Relaxed surfaces of BeNiSi (F-43m)

Miller indices refer to the conventional cell with roughly a = 5.2 Å. A slab's termination, or an adsorbate's site, needn't be the most stable one. Unless it was free, the lattice is the bulk crystal's, which may come from another functional.

A (331) slab (20 Be, 20 Ni and 20 Si atoms), relaxed in r2SCAN with the first 22 atoms held:
60
Lattice="7.3656 0 0 1.8414 8.0265 0 0 0 25.9287" pbc="T T F"
Si 3.683 0.845 10.873
Si 7.366 0.845 10.873
Be 1.841 6.337 11.471
Be 5.524 6.337 11.471
Ni 3.683 5.069 11.769
Ni 7.366 5.069 11.769
Si 1.841 3.802 12.068
Si 5.524 3.802 12.068
Be 1.841 1.267 12.666
Be 5.524 1.267 12.666
Ni 0 0 12.964
Ni 3.683 0 12.964
Si 3.683 6.759 13.263
Si 7.366 6.759 13.263
Be 3.683 4.224 13.86
Be 7.366 4.224 13.86
Ni 1.841 2.957 14.159
Ni 5.524 2.957 14.159
Si 3.683 1.69 14.458
Si 7.366 1.69 14.458
Be 1.841 7.182 15.055
Be 5.524 7.182 15.055
Ni 1.714 0.965 7.33
Si 3.82 0.486 7.539
Si 5.195 2.471 7.886
Si 2.154 2.916 8.31
Be 1.871 5.143 8.317
Ni 7.185 3.834 8.406
Ni 3.973 4.272 8.366
Si 7.344 1.559 8.576
Be 5.41 0.346 9.212
Ni 1.845 7.313 9.171
Be 1.983 0.302 9.318
Ni 5.567 6.99 9.254
Si 7.517 5.891 9.591
Si 3.568 6.018 9.73
Be 5.553 4.683 9.96
Ni 5.555 2.295 10.265
Be 3.554 3.375 10.308
Ni 1.819 2.105 10.488
Be 7.472 3.382 10.492
Ni 7.367 6.058 15.437
Si 1.721 4.712 15.451
Si 5.651 4.7 15.456
Ni 3.686 5.855 15.468
Be 3.681 3.474 15.913
Be 1.832 2.116 16.362
Be 5.532 2.127 16.358
Ni 3.662 0.902 16.723
Ni 7.382 0.86 16.659
Si 3.691 7.657 16.93
Si 7.354 7.766 16.939
Be 1.793 6.423 17.091
Be 5.572 6.391 17.071
Si 7.368 2.899 17.647
Ni 1.893 4.083 17.578
Ni 5.473 4.073 17.584
Be 7.365 5.22 17.598
Ni 3.686 5.521 17.858
Si 3.685 2.743 18.093

A (331) slab (10 Be, 10 Ni and 10 Si atoms), relaxed in r2SCAN with the first 12 atoms held:
30
Lattice="3.6828 0 0 1.8414 8.0265 0 0 0 25.3312" pbc="T T F"
Be 3.683 3.38 10.575
Ni 1.841 2.112 10.873
Si 3.683 0.845 11.172
Be 1.841 6.337 11.769
Ni 3.683 5.069 12.068
Si 1.841 3.802 12.367
Be 1.841 1.267 12.964
Ni 0 0 13.263
Si 3.683 6.759 13.562
Be 3.683 4.224 14.159
Ni 1.841 2.957 14.458
Si 3.683 1.69 14.757
Ni 1.843 1.106 7.263
Be 3.684 2.221 7.559
Si 1.844 7.935 7.603
Ni 3.685 4.17 8.524
Be 1.842 5.336 8.621
Si 1.843 2.918 8.689
Be 1.843 0.435 9.35
Ni 1.843 7.185 9.679
Si 3.684 5.909 9.994
Be 1.842 7.225 15.367
Ni 3.683 5.924 15.652
Si 1.841 4.646 15.968
Be 1.843 2.172 16.617
Ni 3.684 0.9 16.878
Si 3.684 7.721 16.889
Be 3.683 4.838 17.445
Ni 1.842 3.834 18.091
Si 3.683 2.634 18.254

A (111) slab (5 Be, 5 Ni and 5 Si atoms), relaxed in r2SCAN with the first 5 atoms held:
15
Lattice="3.6828 0 0 -1.8414 3.1894 0 0 0 27.5116" pbc="T T F"
Si 0 2.126 11.501
Be 0 0 13.004
Ni 0 2.126 13.756
Si 1.841 1.063 14.508
Be 0 2.126 16.011
Be 0 2.126 7.593
Ni 1.841 1.063 7.764
Si 0 0 8.44
Be 1.841 1.063 9.983
Ni 0 0 10.721
Ni 1.841 1.063 16.752
Si 0 0 17.544
Be 1.841 1.063 19.012
Ni 0 0 19.788
Si 0 2.126 20.326

A (211) slab (20 Be, 20 Ni and 20 Si atoms), relaxed in r2SCAN with the first 24 atoms held:
60
Lattice="7.3656 0 0 0 9.021 0 0 0 23.5483" pbc="T T F"
Ni 0 0.752 10.179
Ni 3.683 0.752 10.179
Si 0 3.007 10.179
Si 3.683 3.007 10.179
Be 0 7.518 10.179
Be 3.683 7.518 10.179
Si 1.841 0 11.243
Si 5.524 0 11.243
Be 1.841 4.511 11.243
Be 5.524 4.511 11.243
Ni 1.841 6.766 11.243
Ni 5.524 6.766 11.243
Be 0 1.504 12.306
Be 3.683 1.504 12.306
Ni 0 3.759 12.306
Ni 3.683 3.759 12.306
Si 0 6.014 12.306
Si 3.683 6.014 12.306
Ni 1.841 0.752 13.369
Ni 5.524 0.752 13.369
Si 1.841 3.007 13.369
Si 5.524 3.007 13.369
Be 1.841 7.518 13.369
Be 5.524 7.518 13.369
Ni 1.817 0.775 6.915
Ni 5.548 0.775 6.915
Si 2.429 2.868 7.156
Si 4.936 2.868 7.156
Si 3.683 0.495 7.949
Si 0 0.409 7.97
Ni 0 7.128 8.129
Ni 3.683 7.184 8.09
Be 3.683 4.696 8.26
Be 0 4.874 8.558
Si 1.889 6.079 9.018
Si 5.477 6.079 9.018
Be 1.853 8.383 8.968
Be 5.513 8.383 8.968
Ni 1.832 3.851 9.062
Ni 5.533 3.851 9.062
Be 1.83 1.635 9.163
Be 5.536 1.635 9.163
Si 0 8.961 14.2
Si 3.683 8.959 14.205
Be 0 4.427 14.538
Be 3.683 4.43 14.54
Ni 0 6.777 14.625
Ni 3.683 6.774 14.641
Si 1.837 5.72 15.315
Si 5.529 5.72 15.315
Ni 1.843 3.485 15.546
Ni 5.523 3.485 15.546
Be 1.841 8.075 15.468
Be 5.524 8.075 15.468
Be 1.843 1.237 15.723
Be 5.523 1.237 15.723
Si 3.683 2.446 16.218
Si 0 2.451 16.216
Ni 0 0.179 16.355
Ni 3.683 0.173 16.364

A (210) slab (20 Be, 20 Ni and 20 Si atoms), relaxed in r2SCAN:
60
Lattice="5.2083 0 0 0 11.6461 0 0 0 25.6261" pbc="T T F"
Ni 1.414 4.549 7.752
Ni 3.966 10.295 7.775
Si 2.396 2.595 8.108
Si 5.004 8.325 8.179
Be 0.221 2.668 8.289
Be 2.767 8.407 8.297
Ni 1.191 0.684 8.635
Si 3.988 0.762 8.561
Ni 3.787 6.476 8.606
Be 1.33 6.581 8.759
Si 5.092 4.755 9.334
Be 2.685 4.734 9.42
Be 0.092 10.485 9.429
Si 2.441 10.519 9.385
Ni 3.895 2.858 9.779
Ni 1.271 8.656 9.838
Be 2.452 1.282 10.485
Be 5.038 7.075 10.454
Si 0.147 1.3 10.633
Si 2.748 7.09 10.559
Ni 1.283 5.458 11.008
Ni 3.894 11.283 10.971
Be 0.041 3.644 11.436
Si 2.586 3.649 11.5
Be 2.65 9.433 11.49
Si 5.172 9.447 11.553
Ni 1.358 1.95 12.349
Ni 3.95 7.694 12.318
Be 0.059 0.011 12.795
Si 2.558 0.021 12.794
Be 2.664 5.812 12.831
Si 5.162 5.802 12.832
Ni 3.962 3.873 13.277
Ni 1.346 9.775 13.308
Si 5.19 2.174 14.126
Be 0.046 8.036 14.136
Si 2.568 8.022 14.073
Be 2.645 2.179 14.19
Ni 3.887 0.365 14.618
Ni 1.289 6.186 14.655
Si 2.751 4.523 14.993
Be 5.056 4.541 15.141
Si 0.144 10.379 15.068
Be 2.434 10.394 15.172
Ni 1.291 2.965 15.847
Ni 3.875 8.813 15.788
Be 0.081 1.089 16.206
Be 2.696 6.984 16.197
Si 5.046 6.95 16.241
Si 2.488 1.068 16.292
Be 3.934 10.888 16.867
Ni 3.795 5.139 16.991
Ni 1.183 10.993 17.021
Si 1.384 5.061 17.065
Be 2.825 3.155 17.337
Be 0.163 9.063 17.329
Si 2.4 9.144 17.447
Si 5 3.228 17.518
Ni 4.018 1.274 17.874
Ni 1.362 7.174 17.852

A (311) slab (20 Be, 20 Ni and 20 Si atoms), relaxed in r2SCAN with the first 28 atoms held:
60
Lattice="6.3788 0 0 -2.1263 7.0521 0 0 0 29.291" pbc="T T F"
Ni 1.063 0.321 11.308
Ni 0 3.847 11.308
Be 4.253 3.205 11.701
Be 3.189 6.732 11.701
Si 0 1.923 12.486
Si -1.063 5.449 12.486
Ni 4.253 1.282 12.879
Ni 3.189 4.808 12.879
Be 2.126 0.641 13.271
Be 1.063 4.167 13.271
Si 3.189 2.885 14.057
Si 2.126 6.411 14.057
Ni 1.063 2.244 14.449
Ni 0 5.77 14.449
Be 5.316 1.603 14.842
Be 4.253 5.129 14.842
Si 1.063 0.321 15.627
Si 0 3.847 15.627
Ni 4.253 3.205 16.02
Ni 3.189 6.732 16.02
Be 2.126 2.564 16.412
Be 1.063 6.09 16.412
Si 4.253 1.282 17.197
Si 3.189 4.808 17.197
Ni 2.126 0.641 17.59
Ni 1.063 4.167 17.59
Be 0 0 17.983
Be -1.063 3.526 17.983
Si 1.323 5.179 7.205
Si 1.813 2.796 7.666
Ni -0.679 5.459 8.337
Be 3.284 4.731 8.571
Be 2.175 0.638 8.891
Be 4.604 1.359 9.018
Be 0.965 4.176 9.23
Ni 1.919 6.318 9.331
Si 4.178 6.856 9.309
Si 5.089 3.528 9.407
Ni 0.461 2.017 9.455
Ni 2.936 2.745 9.736
Be -0.042 5.785 10.327
Si 3.286 0.762 10.949
Si 2.23 4.67 10.943
Be 2.097 2.536 11.939
Si 1.147 2.269 18.859
Si 0.083 5.795 18.858
Ni 5.365 1.614 19.104
Ni 4.299 5.145 19.11
Be 3.205 0.96 19.571
Be 2.139 4.493 19.565
Si 4.254 3.201 20.201
Si 3.189 6.736 20.214
Ni 2.191 2.587 20.868
Ni 1.127 6.103 20.872
Be 0.012 1.92 21.068
Be -1.052 5.453 21.07
Si 1.909 0.575 21.72
Si 0.823 4.09 21.718
Ni 5.154 3.467 22.158
Ni 4.11 7.012 22.165

A (111) slab (20 Be, 20 Ni and 20 Si atoms), relaxed in r2SCAN with the first 28 atoms held:
60
Lattice="3.6828 0 0 0 12.7577 0 0 0 29.0151" pbc="T T F"
Si 0 2.126 11.501
Si 1.841 5.316 11.501
Si 0 8.505 11.501
Si 1.841 11.695 11.501
Be 0 0 13.004
Be 1.841 3.189 13.004
Be 0 6.379 13.004
Be 1.841 9.568 13.004
Ni 0 2.126 13.756
Ni 1.841 5.316 13.756
Ni 0 8.505 13.756
Ni 1.841 11.695 13.756
Si 1.841 1.063 14.508
Si 0 4.253 14.508
Si 1.841 7.442 14.508
Si 0 10.631 14.508
Be 0 2.126 16.011
Be 1.841 5.316 16.011
Be 0 8.505 16.011
Be 1.841 11.695 16.011
Ni 1.841 1.063 16.763
Ni 0 4.253 16.763
Ni 1.841 7.442 16.763
Ni 0 10.631 16.763
Si 0 0 17.515
Si 1.841 3.189 17.515
Si 0 6.379 17.515
Si 1.841 9.568 17.515
Be 0 2.182 7.484
Ni 0 10.869 7.576
Ni 1.841 0.952 7.66
Si 0 6.434 8.066
Ni 1.841 7.734 8.085
Si 1.841 3.093 8.201
Si 1.841 10.018 8.365
Si 0 0.061 8.578
Ni 0 4.231 8.762
Be 1.841 5.472 9.077
Be 0 8.606 9.177
Be 1.841 1.029 9.963
Be 0 10.762 9.952
Be 1.841 7.423 10.247
Ni 1.841 3.259 10.509
Ni 0 6.287 10.493
Ni 1.841 9.537 10.554
Ni 0 0.022 10.793
Be 0 4.23 10.886
Be 0 4.234 18.83
Be 1.841 7.39 19.042
Be 0 10.637 19.046
Be 1.841 1.136 19.056
Ni 0 0.008 19.745
Ni 1.841 9.549 19.745
Ni 0 6.326 19.836
Ni 1.841 3.278 19.935
Si 0 8.485 20.222
Si 1.841 11.691 20.218
Si 0 2.098 20.292
Si 1.841 5.423 20.446
Be 0 4.26 20.913
